Relaxed surfaces of In2AlGa3As6 (P1)

Miller indices refer to the conventional cell with roughly a = 7.1 Å, b = 7.1 Å, c = 6.7 Å, alpha = 90.0°, beta = 90.0°, gamma = 60.0°. A slab's termination, or an adsorbate's site, needn't be the most stable one. Unless it was free, the lattice is the bulk crystal's, which may come from another functional.

A (100) slab (2 Al, 12 As, 6 Ga and 4 In atoms), relaxed in r2SCAN+rVV10 with the first 8 atoms held:
24
Lattice="6.7194 0 0 -0.0037 7.0683 0 0 0 24.7736" pbc="T T F"
As 0.9 3.988 11.36
Ga 3.358 4.087 11.369
In -0.003 6.457 11.393
As 4.089 6.416 11.478
As 4.26 2.879 13.295
Ga 3.359 0.609 13.438
Ga 0.003 2.922 13.369
As 0.901 0.654 13.515
As 4.195 6.524 6.983
As 0.846 4.08 7.19
Ga 6.435 6.117 7.734
Ga 3.123 4.547 7.79
In 3.371 0.569 9.234
As 0.733 0.678 9.202
Al 0.029 3.034 9.255
As 4.266 3.057 9.324
As 0.73 4.201 15.335
In 3.369 4.101 15.485
Al 0.041 6.555 15.514
As 4.269 6.597 15.461
Ga 3.075 0.956 17.026
In 6.402 2.566 17.1
As 0.856 0.331 17.671
As 3.965 3.027 17.832

A (100) slab (2 Al, 12 As, 6 Ga and 4 In atoms), relaxed in r2SCAN+rVV10 with the first 8 atoms held:
24
Lattice="6.7194 0 0 -0.0037 7.0683 0 0 0 24.7747" pbc="T T F"
Ga 0.003 2.922 11.333
As 4.26 2.879 11.26
Ga 3.359 0.609 11.403
As 0.901 0.654 11.48
As 0.727 4.183 13.295
In 3.354 4.143 13.382
Al 0 6.512 13.408
As 4.259 6.616 13.416
As 0.624 0.502 6.941
As 4.22 3.221 7.101
In 3.056 0.979 7.668
Al 6.442 2.572 7.751
As 0.912 4.007 9.313
Ga 3.404 4.044 9.264
In 0.013 6.501 9.286
As 4.091 6.403 9.437
As 0.902 0.476 15.453
Ga 3.38 0.49 15.518
In 0.01 2.964 15.545
As 4.091 2.851 15.573
Ga 3.078 4.476 17.043
Ga 6.486 6.053 16.989
As 4.204 6.522 17.583
As 0.838 4.076 17.797

A (010) slab (2 Al, 12 As, 6 Ga and 4 In atoms), relaxed in r2SCAN+rVV10 with the first 8 atoms held:
24
Lattice="6.7194 0 0 0.0024 7.0706 0 0 0 24.549" pbc="T T F"
As 4.095 6.412 11.142
In 0.003 6.466 11.22
As 0.903 3.996 11.256
Ga 3.361 4.085 11.255
In 3.356 0.605 13.328
Ga 0.005 2.989 13.294
As 4.262 3.075 13.293
As 0.729 0.66 13.406
As 0.626 4.05 7.043
As 4.22 6.736 6.99
In 3.1 4.495 7.647
Ga 6.45 6.179 7.67
Ga 3.393 0.564 9.118
As 0.913 0.678 9.083
Al 0.028 2.981 9.171
As 4.272 2.857 9.326
As 0.908 4.212 15.226
Ga 3.38 4.091 15.367
Al 0.041 6.506 15.435
As 4.276 6.394 15.467
Ga 3.079 0.889 16.879
In 6.454 2.577 16.905
As 3.975 3.029 17.499
As 0.854 0.341 17.564

A (110) slab (2 Al, 12 As, 6 Ga and 4 In atoms), relaxed in r2SCAN+rVV10 with the first 8 atoms held:
24
Lattice="6.7194 0 0 -0.0013 7.0727 0 0 0 24.5184" pbc="T T F"
As 4.262 2.421 11.144
As 0.902 4.651 11.137
Ga 0.005 2.379 11.219
Ga 3.36 4.693 11.227
In 3.356 1.215 13.3
As 0.729 1.31 13.291
As 4.091 5.763 13.299
In 0 5.857 13.292
As 0.628 5 6.943
As 3.983 2.067 6.952
In 6.409 2.674 7.605
In 3.049 4.401 7.614
Ga 3.391 1.206 9.174
Al 0.034 5.871 9.16
As 0.91 1.101 9.318
As 4.272 5.974 9.327
Al 0.024 2.327 15.427
Ga 3.375 4.745 15.426
As 4.267 2.446 15.465
As 0.904 4.628 15.458
Ga 3.126 0.817 16.837
Ga 6.487 6.258 16.831
As 0.845 1.223 17.459
As 4.203 5.844 17.455

A (210) slab (3 Al, 18 As, 9 Ga and 6 In atoms), relaxed in r2SCAN+rVV10 with the first 12 atoms held:
36
Lattice="6.7194 0 0 -0.0049 12.2465 0 0 0 22.7327" pbc="T T F"
As 0.902 2.949 10.705
As 0.728 7.258 10.706
Ga 3.36 3.031 10.763
In 3.355 7.18 10.761
Ga 3.356 11.23 10.815
As 0.898 11.231 10.904
As 4.262 1.021 11.827
Ga 0.005 1.022 11.912
As 4.091 4.993 12.022
In 0 5.071 11.969
Al 0.001 9.219 11.969
As 4.26 9.304 12.027
As 0.529 1.141 6.917
As 0.754 9.076 6.955
As 0.772 5.099 7.132
In 2.939 1.068 7.697
Ga 3.016 5.139 7.824
Ga 2.961 9.111 7.755
As 4.288 7.148 8.247
Ga 0.108 7.141 8.315
Al 0.087 3.081 8.362
In 0.085 11.211 8.36
As 4.289 3.177 8.463
As 4.125 11.113 8.463
As 0.764 1.139 14.271
As 0.923 9.074 14.266
In 3.445 1.047 14.37
Ga 3.464 5.1 14.411
Ga 3.451 9.167 14.368
As 0.928 5.104 14.49
Ga 6.37 7.114 14.895
Al 6.317 3.142 14.974
In 6.292 11.18 15.032
As 4.123 7.148 15.598
As 4.106 3.176 15.79
As 3.876 11.11 15.813

A (1-10) slab (3 Al, 18 As, 9 Ga and 6 In atoms), relaxed in r2SCAN+rVV10 with the first 12 atoms held:
36
Lattice="6.7194 0 0 0.006 12.2428 0 0 0 22.7213" pbc="T T F"
Ga 3.36 2.071 10.748
As 0.902 2.161 10.706
As 0.906 10.092 10.709
In 3.359 6.119 10.807
Ga 3.364 10.169 10.753
As 0.732 6.128 10.903
As 4.091 -0.001 11.819
In 0 0.006 11.913
As 4.263 3.961 12.015
Al 0.005 4.054 11.97
Ga 0.008 8.201 11.97
As 4.265 8.275 12.012
As 0.767 8.287 6.949
As 0.758 3.958 6.954
As 0.54 12.24 7.094
Ga 2.965 4.068 7.747
Ga 2.965 8.172 7.748
In 2.991 12.241 7.756
As 4.136 6.121 8.246
In 0.103 6.126 8.311
Ga 0.101 2.057 8.362
As 4.288 2.159 8.448
Al 0.091 10.179 8.365
As 4.291 10.077 8.451
As 0.925 3.965 14.27
As 0.932 8.287 14.274
Ga 3.456 4.063 14.357
Ga 3.463 8.188 14.356
In 3.463 12.24 14.409
As 0.769 0.006 14.482
Ga 6.317 2.062 14.965
In 6.345 6.127 14.962
Al 6.324 10.195 14.972
As 3.89 6.125 15.63
As 4.114 2.166 15.77
As 4.113 10.078 15.781

A (120) slab (3 Al, 18 As, 9 Ga and 6 In atoms), relaxed in r2SCAN+rVV10 with the first 12 atoms held:
36
Lattice="6.7194 0 0 0.0011 12.2504 0 0 0 22.7174" pbc="T T F"
As 4.095 4.988 10.706
In 0.003 5.073 10.747
Ga 0.008 9.223 10.748
As 4.265 9.296 10.704
Al 0.006 1.023 10.804
As 4.265 1.015 10.908
As 0.905 11.232 11.812
Ga 3.362 11.223 11.911
As 0.903 2.952 12.013
Ga 3.361 3.028 11.968
In 3.359 7.175 11.969
As 0.732 7.261 12.009
As 3.881 11.109 6.916
As 4.121 3.168 6.952
As 4.123 7.145 7.126
Ga 6.328 3.136 7.75
In 6.299 11.18 7.689
Al 6.383 7.11 7.821
As 0.938 5.098 8.23
Ga 3.472 5.101 8.318
In 3.447 1.037 8.365
As 0.936 9.076 8.449
Ga 3.464 9.164 8.361
As 0.766 1.133 8.452
As 4.288 3.178 14.264
As 4.126 11.114 14.265
Ga 0.1 3.093 14.357
Al 0.096 7.152 14.398
In 0.086 11.209 14.355
As 4.293 7.151 14.486
Ga 3.02 5.141 14.904
In 2.939 1.07 15.033
Ga 2.964 9.112 14.971
As 0.773 5.108 15.583
As 0.515 1.142 15.792
As 0.762 9.081 15.764
